Relaxed point defects in Mg7Pt2Au2 (I4/mmm)

Each is one defect in a periodic cell, named by the atoms that it adds and removes. Nearby atoms may have rearranged, and its site needn't be the most stable one. Unless it was free, the lattice is the bulk crystal's, which may come from another functional.

One Mg vacancy (Au18Mg62Pt18), relaxed in r2SCAN:
98
Lattice="10.0867 0 0 0 10.0867 0 -15.13 -15.13 17.1021" pbc="T T T"
Mg 3.289 0 0.035
Mg 6.798 0 0.035
Mg 0 3.289 0.035
Mg 0 6.798 0.035
Mg 3.295 3.295 0.068
Mg 6.792 3.295 0.068
Mg 3.295 6.792 0.068
Mg 6.792 6.792 0.068
Au 5.043 1.702 1.583
Au 1.702 5.043 1.583
Au 8.385 5.043 1.583
Au 5.043 8.385 1.583
Au -1.538 -1.538 1.744
Au 1.538 -1.538 1.744
Au -1.538 1.538 1.744
Au 1.538 1.538 1.744
Au 5.043 5.043 1.654
Mg 3.403 0 3.03
Mg 6.684 0 3.03
Mg 3.307 3.307 3.042
Mg 6.78 3.307 3.042
Mg 0 3.403 3.03
Mg 0 6.684 3.03
Mg 3.307 6.78 3.042
Mg 6.78 6.78 3.042
Mg 5.043 -1.669 4.844
Mg -1.568 -1.568 4.812
Mg 1.568 -1.568 4.812
Mg -1.568 1.568 4.812
Mg 1.568 1.568 4.812
Mg 5.043 1.669 4.844
Mg -1.669 5.043 4.844
Mg 1.669 5.043 4.844
Mg 5.043 5.043 4.756
Pt -3.344 -3.344 6.11
Pt 3.344 -3.344 6.11
Pt -3.344 3.344 6.11
Pt 3.344 3.344 6.11
Pt 0 -3.352 6.193
Pt -3.352 0 6.193
Pt 3.352 0 6.193
Pt 0 3.352 6.193
Pt 0 0 6.487
Mg -5.043 -5.043 7.493
Mg -1.717 -5.043 7.589
Mg 1.717 -5.043 7.589
Mg -5.043 -1.717 7.589
Mg -1.739 -1.739 7.632
Mg 1.739 -1.739 7.632
Mg -5.043 1.717 7.589
Mg -1.739 1.739 7.632
Mg 1.739 1.739 7.632
Mg 0 0 9.348
Mg 0 -6.688 9.424
Mg 0 -3.398 9.424
Mg -6.688 0 9.424
Mg -3.398 0 9.424
Mg -6.674 -6.674 9.498
Mg -3.413 -6.674 9.498
Mg -6.674 -3.413 9.498
Mg -3.413 -3.413 9.498
Pt -8.401 -8.401 10.759
Pt -1.686 -8.401 10.759
Pt -8.401 -1.686 10.759
Pt -1.686 -1.686 10.759
Pt -5.043 -8.42 10.905
Pt -8.42 -5.043 10.905
Pt -1.667 -5.043 10.905
Pt -5.043 -1.667 10.905
Pt -5.043 -5.043 11.035
Mg -10.087 -10.087 12.126
Mg -6.782 -10.087 12.203
Mg -3.305 -10.087 12.203
Mg -10.087 -6.782 12.203
Mg -10.087 -3.305 12.203
Mg -6.77 -6.77 12.266
Mg -3.317 -6.77 12.266
Mg -6.77 -3.317 12.266
Mg -3.317 -3.317 12.266
Mg -5.043 -5.043 14.016
Mg -5.043 -11.722 14.087
Mg -5.043 -8.451 14.087
Mg -11.722 -5.043 14.087
Mg -8.451 -5.043 14.087
Mg -11.721 -11.721 14.175
Mg -8.453 -11.721 14.175
Mg -11.721 -8.453 14.175
Mg -8.453 -8.453 14.175
Au -13.453 -13.453 15.454
Au -6.721 -13.453 15.454
Au -13.453 -6.721 15.454
Au -6.721 -6.721 15.454
Au -10.087 -13.476 15.612
Au -13.476 -10.087 15.612
Au -6.698 -10.087 15.612
Au -10.087 -6.698 15.612
Au -10.087 -10.087 15.725
Mg -5.043 -5.043 17.079

One Pt vacancy (Au18Mg63Pt17), relaxed in r2SCAN:
98
Lattice="10.0867 0 0 0 10.0867 0 -15.13 -15.13 17.1021" pbc="T T T"
Mg 3.379 0 0.005
Mg 6.708 0 0.005
Mg 0 3.379 0.005
Mg 0 6.708 0.005
Au 1.723 1.723 1.546
Au 8.363 1.723 1.546
Au 1.723 8.363 1.546
Au 8.363 8.363 1.546
Au 5.043 1.67 1.596
Au 1.67 5.043 1.596
Au 5.043 5.043 1.58
Au 8.417 5.043 1.596
Au 5.043 8.417 1.596
Mg 0 0 2.878
Mg 3.342 0 3.035
Mg 6.744 0 3.035
Mg 0 3.342 3.035
Mg 3.375 3.375 3.018
Mg 6.711 3.375 3.018
Mg 0 6.744 3.035
Mg 3.375 6.711 3.018
Mg 6.711 6.711 3.018
Mg -1.658 -1.658 4.866
Mg 1.658 -1.658 4.866
Mg 5.043 -1.694 4.884
Mg -1.658 1.658 4.866
Mg 1.658 1.658 4.866
Mg 5.043 1.694 4.884
Mg -1.694 5.043 4.884
Mg 1.694 5.043 4.884
Mg 5.043 5.043 4.917
Pt 0 -3.346 6.222
Pt -3.346 0 6.222
Pt 3.346 0 6.222
Pt 0 3.346 6.222
Pt -3.354 -3.354 6.271
Pt 3.354 -3.354 6.271
Pt -3.354 3.354 6.271
Pt 3.354 3.354 6.271
Mg -1.651 -1.651 7.618
Mg 1.651 -1.651 7.618
Mg -1.651 1.651 7.618
Mg 1.651 1.651 7.618
Mg -5.043 -5.043 7.679
Mg -1.657 -5.043 7.66
Mg 1.657 -5.043 7.66
Mg -5.043 -1.657 7.66
Mg -5.043 1.657 7.66
Mg -6.748 -6.748 9.431
Mg -3.339 -6.748 9.431
Mg -6.748 -3.339 9.431
Mg -3.339 -3.339 9.431
Mg 0 -6.774 9.463
Mg 0 -3.313 9.463
Mg -6.774 0 9.463
Mg -3.313 0 9.463
Mg 0 0 9.623
Pt -5.043 -8.411 10.814
Pt -8.411 -5.043 10.814
Pt -5.043 -5.043 10.753
Pt -1.675 -5.043 10.814
Pt -5.043 -1.675 10.814
Pt -8.392 -8.392 10.962
Pt -1.695 -8.392 10.962
Pt -8.392 -1.695 10.962
Pt -1.695 -1.695 10.962
Mg -6.686 -10.087 12.236
Mg -3.401 -10.087 12.236
Mg -10.087 -6.686 12.236
Mg -6.686 -6.686 12.201
Mg -3.401 -6.686 12.201
Mg -10.087 -3.401 12.236
Mg -6.686 -3.401 12.201
Mg -3.401 -3.401 12.201
Mg -10.087 -10.087 12.337
Mg -11.803 -11.803 14.056
Mg -8.37 -11.803 14.056
Mg -5.043 -11.789 14.103
Mg -11.803 -8.37 14.056
Mg -8.37 -8.37 14.056
Mg -5.043 -8.384 14.103
Mg -11.789 -5.043 14.103
Mg -8.384 -5.043 14.103
Mg -5.043 -5.043 14.13
Au -10.087 -10.087 15.396
Au -13.442 -13.442 15.548
Au -10.087 -13.441 15.509
Au -6.731 -13.442 15.548
Au -13.441 -10.087 15.509
Au -6.732 -10.087 15.509
Au -13.442 -6.731 15.548
Au -10.087 -6.732 15.509
Au -6.731 -6.731 15.548
Mg -11.738 -11.738 17.084
Mg -8.435 -11.738 17.084
Mg -11.738 -8.435 17.084
Mg -8.435 -8.435 17.084
Mg -5.043 -5.043 17.09

One Au vacancy (Au17Mg63Pt18), relaxed in r2SCAN:
98
Lattice="10.0867 0 0 0 10.0867 0 -15.13 -15.13 17.1021" pbc="T T T"
Mg 3.412 3.412 0.036
Mg 6.675 3.412 0.036
Mg 3.412 6.675 0.036
Mg 6.675 6.675 0.036
Au 1.687 1.687 1.488
Au 8.4 1.687 1.488
Au 1.687 8.4 1.488
Au 8.4 8.4 1.488
Au 5.043 1.686 1.637
Au 1.686 5.043 1.637
Au 8.401 5.043 1.637
Au 5.043 8.401 1.637
Au 5.043 5.043 1.713
Mg 0 0 2.903
Mg 3.31 0 2.986
Mg 6.777 0 2.986
Mg 0 3.31 2.986
Mg 0 6.777 2.986
Mg 3.315 3.315 3.063
Mg 6.772 3.315 3.063
Mg 3.315 6.772 3.063
Mg 6.772 6.772 3.063
Mg 5.043 -1.631 4.839
Mg 5.043 1.631 4.839
Mg -1.631 5.043 4.839
Mg 1.631 5.043 4.839
Mg 5.043 5.043 4.763
Mg -1.621 -1.621 4.939
Mg 1.621 -1.621 4.939
Mg -1.621 1.621 4.939
Mg 1.621 1.621 4.939
Pt -3.354 -3.354 6.116
Pt 3.354 -3.354 6.116
Pt -3.354 3.354 6.116
Pt 3.354 3.354 6.116
Pt 0 -3.376 6.295
Pt -3.376 0 6.295
Pt 3.376 0 6.295
Pt 0 3.376 6.295
Pt 0 0 6.473
Mg -5.043 -5.043 7.509
Mg -1.758 -5.043 7.605
Mg 1.758 -5.043 7.605
Mg -5.043 -1.758 7.605
Mg -5.043 1.758 7.605
Mg -1.746 -1.746 7.708
Mg 1.746 -1.746 7.708
Mg -1.746 1.746 7.708
Mg 1.746 1.746 7.708
Mg 0 0 9.329
Mg 0 -6.652 9.429
Mg 0 -3.435 9.429
Mg -6.652 0 9.429
Mg -3.435 0 9.429
Mg -6.65 -6.65 9.542
Mg -3.437 -6.65 9.542
Mg -6.65 -3.437 9.542
Mg -3.437 -3.437 9.542
Pt -8.386 -8.386 10.718
Pt -1.701 -8.386 10.718
Pt -8.386 -1.701 10.718
Pt -1.701 -1.701 10.718
Pt -5.043 -8.411 10.949
Pt -8.411 -5.043 10.949
Pt -1.676 -5.043 10.949
Pt -5.043 -1.676 10.949
Pt -5.043 -5.043 11.119
Mg -10.087 -10.087 12.069
Mg -6.806 -10.087 12.205
Mg -3.281 -10.087 12.205
Mg -10.087 -6.806 12.205
Mg -10.087 -3.281 12.205
Mg -6.782 -6.782 12.303
Mg -3.304 -6.782 12.303
Mg -6.782 -3.304 12.303
Mg -3.304 -3.304 12.303
Mg -5.043 -5.043 14.036
Mg -5.043 -11.725 14.063
Mg -5.043 -8.448 14.063
Mg -11.725 -5.043 14.063
Mg -8.448 -5.043 14.063
Mg -11.67 -11.67 14.158
Mg -8.503 -11.67 14.158
Mg -11.67 -8.503 14.158
Mg -8.503 -8.503 14.158
Au -13.414 -13.414 15.463
Au -10.087 -13.423 15.546
Au -6.759 -13.414 15.463
Au -13.423 -10.087 15.546
Au -6.75 -10.087 15.546
Au -13.414 -6.759 15.463
Au -10.087 -6.75 15.546
Au -6.759 -6.759 15.463
Mg -5.043 -5.043 17.006
Mg -5.043 -11.755 17.079
Mg -5.043 -8.419 17.079
Mg -11.755 -5.043 17.079
Mg -8.419 -5.043 17.079
